Relaxed structures from a DFT study of a free-standing (-101) film of 5 cation layers cut from monoclinic (P21/c) Hf0.5Zr0.5O2; Hf and Zr in alternate planes, bare

They can include metastable forms, forms that only their symmetry keeps from distorting, and reference structures, such as a clean host or a free molecule. Many lattices were held, and may come from another functional. Learned potentials proposed many of the starting structures, and made any amorphous part.

A film (5 Hf, 20 O and 5 Zr atoms), relaxed in r2SCAN+rVV10:
30
Lattice="5.2088 0 0 0 6.7262 0 0 0 23.8" pbc="T T F"
O 2.501 4.65 6.99
O 1.39 0.892 7.859
Zr 2.446 2.857 7.946
O 3.837 1.242 8.104
Hf 2.687 6.148 8.311
O 0.66 3.102 8.875
O 3.219 4.001 9.338
Hf 0.155 1.1 9.551
O 1.225 5.883 9.746
O 3.959 6.286 10.036
Zr 5.012 4.34 10.258
O 1.885 1.353 10.838
O 4.524 2.332 10.988
O 1.376 4.119 11.722
Zr 2.405 6.131 11.669
Hf 2.842 2.586 12.121
O 3.869 4.57 12.077
O 0.686 6.358 12.775
O 3.326 0.667 12.951
Hf 0.235 4.369 13.512
O 1.302 2.452 13.743
O 4.03 2.853 14.034
Zr 5.106 0.891 14.229
O 1.985 4.741 14.474
O 4.556 5.598 14.88
Zr 2.569 2.602 15.501
O 1.416 0.73 15.687
Hf 2.814 5.878 15.824
O 3.859 1.092 15.933
O 2.785 4.117 16.81
